Relaxed structures: P3121 AlPO4(0001) on R-3c IrF3(0001)

2 cells of AlPO4(0001) on 2 of IrF3(0001), with [2-1-10] along [1-210]; the film is strained by −0.1% and −0.1% in the plane and −0.2% along its normal. The learned potential PET-MAD placed the film on the substrate, for up to three pairs of terminations. DFT then relaxed up to 6 Å on each side of the interface, with the rest of the substrate held and the rest of the film rigid, and the same atoms of each slab alone.

The interface (12 Al, 48 F, 16 Ir, 48 O and 12 P atoms), relaxed in r2SCAN+rVV10:
136
Lattice="4.8882 0 0 0 8.4665 0 0 0 53.76" pbc="T T F"
F 0.985 0.244 7.322
F 1.839 3.007 7.45
Ir 0.125 2.086 7.579
F 3.358 0.984 7.69
F 4.171 3.898 7.769
F 1.792 5.57 7.77
F 3.893 6.979 7.955
Ir 2.514 4.221 8.876
Ir 4.642 8.421 8.88
F 0.835 4.272 9.999
F 0.78 7.122 10.018
F 3.284 2.744 10.07
F 0.733 1.344 10.186
F 3.208 5.597 10.157
F 3.212 8.319 10.242
Ir 0.009 5.655 11.227
Ir 2.426 1.391 11.274
F 1.579 0 12.405
F 4.099 1.367 12.405
F 1.655 2.866 12.405
F 4.023 4.233 12.405
F 1.655 5.601 12.405
F 4.099 7.099 12.405
Ir 0 2.822 13.539
Ir 2.444 7.056 13.539
F 3.234 0.044 14.672
F 0.865 1.411 14.672
F 3.234 2.778 14.672
F 0.789 4.277 14.672
F 3.309 5.644 14.672
F 0.789 7.012 14.672
Ir 0 0 15.806
Ir 2.444 4.233 15.806
F 4.099 1.455 16.94
F 1.579 2.822 16.94
F 4.099 4.19 16.94
F 1.655 5.688 16.94
F 4.023 7.056 16.94
F 1.655 8.423 16.94
Ir 2.444 1.411 18.073
Ir 0 5.644 18.073
F 0.801 1.366 19.225
F 3.254 2.846 19.228
F 0.867 4.24 19.218
F 3.236 5.612 19.217
F 0.776 7.094 19.221
F 3.283 8.46 19.22
Ir 0.026 2.822 20.366
Ir 2.425 7.048 20.368
F 4.078 1.413 21.525
F 1.675 2.811 21.514
F 4.14 4.273 21.513
F 4.058 7.01 21.512
F 1.61 8.454 21.549
F 1.623 5.651 21.558
Ir 2.514 4.216 22.666
Ir 4.845 8.435 22.691
F 3.308 2.753 23.745
F 3.17 0.007 23.812
F 0.572 6.917 23.85
F 0.815 1.316 23.882
F 0.912 4.212 23.891
F 3.464 5.522 23.915
Al 0.114 5.435 24.856
Ir 2.526 1.406 25.061
O 1.371 6.055 25.942
O 4.243 1.74 26.016
O 4.256 4.327 26.067
O 2.07 0.04 26.421
P 3.946 3.034 26.788
P 1.415 7.233 26.918
O 2.382 2.97 27.025
O 4.856 7.529 27.336
O 4.685 2.937 28.12
O 2.235 6.767 28.136
Al 1.476 2.865 28.605
Al 3.857 7.066 28.678
O 2.122 1.443 29.349
O 4.564 5.639 29.359
O 1.538 4.07 29.872
O 3.928 8.29 29.91
P 3.048 0.937 30.462
P 0.62 5.158 30.454
O 3.975 2.041 30.971
O 1.531 6.274 30.971
O 2.19 0.421 31.615
O 4.635 4.654 31.615
Al 3.998 3.188 32.283
Al 1.554 7.421 32.283
O 2.404 3.371 32.939
O 4.848 7.604 32.939
O 0.111 2.637 33.599
O 2.555 6.87 33.599
P 1.542 2.856 34.092
P 3.986 7.089 34.092
O 2.059 1.521 34.615
O 4.503 5.754 34.615
O 1.597 3.885 35.219
O 4.042 8.118 35.219
Al 3.063 0.909 35.903
Al 0.619 5.143 35.903
O 4.04 2.184 36.562
O 1.596 6.418 36.562
O 2.107 0.289 37.222
O 4.551 4.522 37.222
P 3.997 3.187 37.713
P 1.553 7.42 37.713
O 2.561 3.375 38.197
O 0.117 7.608 38.197
O 4.84 2.658 38.872
O 2.396 6.892 38.872
Al 1.55 2.861 39.522
Al 3.994 7.094 39.522
O 2.156 1.387 40.206
O 4.6 5.62 40.206
O 1.53 4.037 40.807
O 3.975 8.271 40.807
P 0.591 5.109 41.343
P 3.027 0.875 41.357
O 1.426 6.241 41.917
O 3.872 1.982 41.991
O 2.11 0.324 42.442
O 4.59 4.555 42.447
Al 1.507 7.367 43.231
Al 3.993 3.185 43.278
O 4.798 7.831 43.919
O 2.4 3.478 43.965
O 0.224 2.204 44.457
O 2.583 6.779 44.453
O 2.533 1.283 45.036
P 4.019 6.748 44.998
Al 4.194 0.738 45.07
P 1.746 2.639 45.088
O 4.683 5.451 45.06
O 4.12 7.793 46.153
O 1.525 3.192 46.411

The strained slab of P3121 AlPO4(0001) alone (12 Al, 48 O and 12 P atoms), relaxed in r2SCAN+rVV10:
72
Lattice="4.8882 0 0 0 8.4665 0 0 0 34.56" pbc="T T F"
O 2.914 1.253 6.774
O 0.593 5.876 7.038
P 3.111 0.707 8.1
O 1.162 3.532 8.138
Al 0.667 7.278 8.122
P 0.491 4.827 8.189
O 3.892 7.813 8.174
O 1.576 0.279 8.719
O 3.942 4.852 8.73
O 3.751 1.543 9.234
O 1.268 5.907 9.276
Al 0.458 1.246 9.913
Al 2.863 5.426 9.954
O 1.034 2.616 10.757
O 3.447 6.846 10.761
O 0.351 0.021 11.177
O 2.799 4.277 11.247
P 1.957 3.158 11.838
P 4.392 7.39 11.825
O 2.893 2.067 12.349
O 0.449 6.3 12.349
O 1.108 3.688 12.993
O 3.552 7.921 12.993
Al 2.915 0.92 13.661
Al 0.471 5.153 13.661
O 1.321 0.737 14.317
O 3.765 4.97 14.317
O 3.917 1.471 14.977
O 1.473 5.705 14.977
P 0.459 1.253 15.469
P 2.903 5.486 15.469
O 0.976 2.588 15.993
O 3.421 6.821 15.993
O 0.515 0.223 16.596
O 2.959 4.456 16.596
Al 1.98 3.199 17.28
Al 4.425 7.432 17.28
O 2.957 1.924 17.94
O 0.513 6.157 17.94
O 1.025 3.819 18.6
O 3.469 8.053 18.6
P 2.915 0.921 19.091
P 0.471 5.155 19.091
O 1.479 0.733 19.574
O 3.923 4.966 19.574
O 3.758 1.45 20.25
O 1.313 5.683 20.25
Al 0.468 1.248 20.899
Al 2.912 5.481 20.899
O 1.073 2.721 21.584
O 3.517 6.955 21.584
O 0.448 0.071 22.185
O 2.892 4.304 22.185
P 1.945 3.233 22.734
P 4.397 7.466 22.721
O 0.343 6.333 23.295
O 2.789 2.126 23.369
O 1.028 3.785 23.819
O 3.507 8.02 23.825
Al 0.425 5.208 24.608
Al 2.91 0.923 24.655
O 1.318 0.63 25.342
O 3.715 4.743 25.297
O 4.029 1.905 25.834
O 1.5 5.795 25.831
O 1.451 2.825 26.413
Al 3.111 3.37 26.447
P 2.937 5.827 26.375
O 3.601 7.124 26.438
P 0.664 1.469 26.466
O 3.037 4.782 27.53
O 0.443 0.916 27.788

The interface (12 Al, 48 F, 16 Ir, 48 O and 12 P atoms), relaxed in r2SCAN+rVV10:
136
Lattice="4.8882 0 0 0 8.4665 0 0 0 53.76" pbc="T T F"
F 3.887 3.085 7.449
F 3.041 5.854 7.527
Ir 4.754 4.928 7.687
F 1.517 3.816 7.812
F 0.719 6.734 7.868
F 3.094 8.405 7.865
F 0.977 1.347 8.051
Ir 0.244 2.783 8.995
Ir 2.38 7.048 8.972
F 4.108 1.48 10.126
F 4.062 7.103 10.1
F 1.608 5.569 10.177
F 1.693 2.677 10.34
F 4.16 4.165 10.3
F 1.685 8.415 10.261
Ir 4.886 0.01 11.331
Ir 2.465 4.212 11.376
F 0.789 1.455 12.506
F 3.309 2.822 12.506
F 0.789 4.19 12.506
F 3.234 5.688 12.506
F 0.865 7.056 12.506
F 3.234 8.423 12.506
Ir 2.444 1.411 13.639
Ir 0 5.644 13.639
F 1.579 0 14.773
F 4.099 1.367 14.773
F 1.655 2.866 14.773
F 4.023 4.233 14.773
F 1.655 5.601 14.773
F 4.099 7.099 14.773
Ir 0 2.822 15.907
Ir 2.444 7.056 15.907
F 3.234 0.044 17.04
F 0.865 1.411 17.04
F 3.234 2.778 17.04
F 0.789 4.277 17.04
F 3.309 5.644 17.04
F 0.789 7.012 17.04
Ir 0 0 18.174
Ir 2.444 4.233 18.174
F 4.11 1.45 19.322
F 1.609 2.823 19.331
F 4.092 4.179 19.315
F 1.634 5.669 19.328
F 4.024 7.056 19.317
F 1.649 8.441 19.323
Ir 2.466 1.406 20.476
Ir 4.86 5.633 20.463
F 0.844 1.347 21.643
F 0.818 4.226 21.624
F 3.199 5.618 21.589
F 0.731 7.073 21.627
F 3.255 8.458 21.64
F 3.305 2.792 21.672
Ir 0.082 2.791 22.814
Ir 2.381 7.02 22.752
F 4.044 7.049 23.841
F 1.764 2.866 23.919
F 1.693 5.559 23.911
F 4.38 1.286 24.037
F 4.172 4.211 23.961
F 1.464 8.318 24.046
Al 4.793 8.204 24.933
Ir 2.54 4.192 25.189
O 3.434 0.159 25.999
O 0.49 6.838 25.961
O 0.781 4.262 26.138
O 3.177 2.685 26.287
P 0.27 5.568 26.74
P 2.862 1.303 26.827
O 3.583 5.31 26.931
O 1.345 1.015 27.036
O 0.975 5.749 28.102
O 3.566 1.278 28.194
Al 0.387 1.252 28.523
Al 2.675 5.561 28.517
O 1.03 2.689 29.231
O 3.478 6.924 29.221
O 2.844 4.294 29.702
O 0.472 0.024 29.754
P 1.976 3.187 30.318
P 4.426 7.421 30.32
O 2.906 2.086 30.836
O 0.462 6.32 30.836
O 1.121 3.707 31.48
O 3.566 7.94 31.48
Al 2.929 0.939 32.148
Al 0.484 5.173 32.148
O 1.335 0.756 32.804
O 3.779 4.99 32.804
O 3.931 1.491 33.464
O 1.486 5.724 33.464
P 0.472 1.272 33.957
P 2.917 5.505 33.957
O 0.99 2.607 34.48
O 3.434 6.84 34.48
O 0.528 0.242 35.084
O 2.973 4.476 35.084
Al 1.994 3.218 35.767
Al 4.438 7.451 35.767
O 2.971 1.943 36.427
O 0.527 6.176 36.427
O 1.038 3.839 37.087
O 3.482 8.072 37.087
P 2.928 0.941 37.578
P 0.484 5.174 37.578
O 1.492 0.752 38.062
O 3.936 4.986 38.062
O 3.771 1.469 38.737
O 1.327 5.702 38.737
Al 0.481 1.267 39.387
Al 2.925 5.5 39.387
O 1.087 2.741 40.071
O 3.531 6.974 40.071
O 0.462 0.09 40.672
O 2.906 4.324 40.672
P 1.958 3.252 41.222
P 4.41 7.485 41.208
O 0.357 6.353 41.782
O 2.803 2.145 41.856
O 1.041 3.804 42.306
O 3.521 8.039 42.312
Al 2.924 0.942 43.143
Al 0.438 5.227 43.096
O 1.331 0.65 43.83
O 3.729 4.763 43.784
O 4.043 1.924 44.322
O 1.514 5.815 44.319
O 1.464 2.845 44.901
Al 3.125 3.389 44.935
P 2.95 5.846 44.862
O 3.614 7.143 44.925
P 0.677 1.489 44.953
O 3.051 4.801 46.018
O 0.456 0.935 46.276
